Relaxed structures: Cmcm YGe(001) on Pnma NiSi(011)

3 cells of YGe(001) on 2 of NiSi(011), with [3-10] along [11-1]; the film is strained by +1.1% and −4.4% in the plane and +0.8% along its normal. The learned potential PET-MAD placed the film on the substrate, for up to three pairs of terminations. DFT then relaxed up to 6 Å on each side of the interface, with the rest of the substrate held and the rest of the film rigid, and the same atoms of each slab alone.

The interface (18 Ge, 40 Ni, 40 Si and 18 Y atoms), relaxed in r2SCAN+rVV10:
116
Lattice="5.109 6.486 0 -5.109 6.486 0 0 0 38.4" pbc="T T F"
Si 0.875 1.439 6.819
Si -3.428 4.678 6.81
Si 1.681 4.678 6.81
Si 0.875 7.925 6.819
Ni -0.001 3.39 7.541
Ni -2.555 6.631 7.542
Ni 2.554 6.631 7.542
Ni -0.001 9.876 7.541
Ni 0.07 5.998 7.781
Ni -2.623 9.242 7.788
Ni 2.486 9.242 7.788
Ni 0.07 12.484 7.781
Si -0.932 1.446 8.463
Si -1.622 4.692 8.461
Si 3.487 4.692 8.461
Si -0.932 7.932 8.463
Si 0.937 2.918 9.526
Si -3.492 6.159 9.525
Si 1.617 6.159 9.525
Si 0.937 9.404 9.526
Ni -0.052 4.851 10.259
Ni -2.502 8.094 10.259
Ni 2.607 8.094 10.259
Ni -0.052 11.337 10.259
Ni 0.027 1.036 10.586
Ni -2.58 4.28 10.589
Ni 2.529 4.28 10.589
Ni 0.027 7.522 10.586
Si -0.921 2.966 11.371
Si -1.632 6.21 11.369
Si 3.477 6.21 11.369
Si -0.921 9.451 11.371
Si 0.914 4.574 12.312
Si -3.469 7.817 12.312
Si 1.64 7.817 12.312
Si 0.914 11.06 12.312
Ni -2.513 3.276 13.088
Ni -0.041 6.519 13.088
Ni 5.068 6.519 13.088
Ni -2.513 9.762 13.088
Ni 0.041 2.69 13.438
Ni -2.596 5.933 13.438
Ni 2.513 5.933 13.438
Ni 0.041 9.176 13.438
Si -0.914 4.635 14.214
Si -1.64 7.878 14.214
Si 3.469 7.878 14.214
Si -0.914 11.121 14.214
Si 1.596 9.525 15.149
Si 1.648 2.976 15.168
Si -4.252 6.233 15.173
Si 0.945 6.264 15.167
Ni -2.548 4.971 15.934
Ni -0.023 1.69 15.986
Ni 2.589 4.906 15.986
Ni -0.042 8.196 15.984
Ni -2.624 7.558 16.239
Ni 0.105 4.369 16.27
Ni 2.498 7.643 16.254
Ni -0.015 10.847 16.324
Si -1.597 3.088 16.902
Si -0.907 6.288 16.955
Si 4.029 6.295 17.147
Si -1.678 9.479 17.105
Si -3.51 4.457 17.999
Si 0.949 1.286 18.066
Si 0.984 7.655 18.088
Si 1.745 4.562 18.175
Ni -2.508 6.397 18.641
Ni -0.022 3.228 18.704
Ni -0.05 9.61 18.744
Ni 2.582 9.012 18.819
Ni 0 5.765 18.949
Ni 0.051 12.314 18.996
Ni -2.58 9.099 19.234
Ni 2.613 6.411 19.257
Si -1.736 4.484 19.694
Si -0.933 7.616 19.756
Si -0.843 1.47 19.907
Si -1.329 10.956 20.136
Y 1.051 4.418 21.303
Y 1.296 8.739 21.329
Y -3.786 6.589 21.385
Ge 3.35 6.475 21.697
Ge -1.739 8.885 21.683
Ge -1.725 4.454 22.013
Y -1.162 2.183 23.642
Ge 1.651 2.281 23.573
Ge 1.637 6.592 23.573
Y -1.193 10.929 23.638
Ge 1.593 10.905 23.645
Y -1.169 6.673 23.707
Ge -1.762 4.43 25.61
Y 1.07 4.433 25.604
Y -4.023 6.605 25.619
Ge 3.361 6.576 25.641
Y 1.087 8.749 25.624
Ge -1.744 8.786 25.641
Y -1.253 2.274 27.604
Ge 1.591 2.274 27.587
Y -1.253 6.598 27.604
Ge 1.591 6.598 27.587
Y -1.253 10.922 27.604
Ge 1.59 10.922 27.587
Ge -1.796 4.438 29.631
Y 1.056 4.435 29.608
Y -4.053 6.597 29.608
Ge 3.313 6.6 29.631
Ge -1.796 8.762 29.631
Y 1.056 8.759 29.608
Y -1.272 2.274 31.604
Ge 1.784 2.274 31.647
Ge -3.325 4.436 31.647
Y -1.272 6.598 31.604
Ge 1.784 6.598 31.647
Y -1.272 10.922 31.604

The strained slab of Cmcm YGe(001) alone (18 Ge and 18 Y atoms), relaxed in r2SCAN+rVV10:
36
Lattice="5.109 6.486 0 -5.109 6.486 0 0 0 24" pbc="T T F"
Ge -1.899 4.453 6.956
Y 1.164 4.453 7.04
Y -3.945 6.615 7.04
Ge 3.21 6.615 6.956
Ge -1.899 8.777 6.956
Y 1.164 8.777 7.04
Y -1.155 2.291 9.016
Ge 1.731 2.291 8.993
Ge -3.378 4.453 8.993
Y -1.155 6.615 9.016
Ge 1.73 6.615 8.993
Y -1.155 10.939 9.016
Ge -1.696 4.453 11.021
Y 1.133 4.453 10.992
Y -3.976 6.615 10.992
Ge 3.413 6.615 11.021
Ge -1.696 8.777 11.021
Y 1.133 8.777 10.992
Y -1.197 2.291 12.987
Ge 1.646 2.291 12.97
Ge -3.463 4.453 12.97
Y -1.197 6.615 12.987
Ge 1.646 6.615 12.97
Y -1.197 10.939 12.987
Ge -1.74 4.455 15.014
Y 1.112 4.452 14.991
Y -3.997 6.614 14.991
Ge 3.369 6.617 15.014
Ge -1.74 8.779 15.014
Y 1.112 8.776 14.991
Y -1.216 2.291 16.987
Ge -3.27 4.453 17.03
Y -1.216 6.614 16.987
Ge 1.839 6.615 17.03
Ge -3.27 8.777 17.03
Y -1.216 10.938 16.987
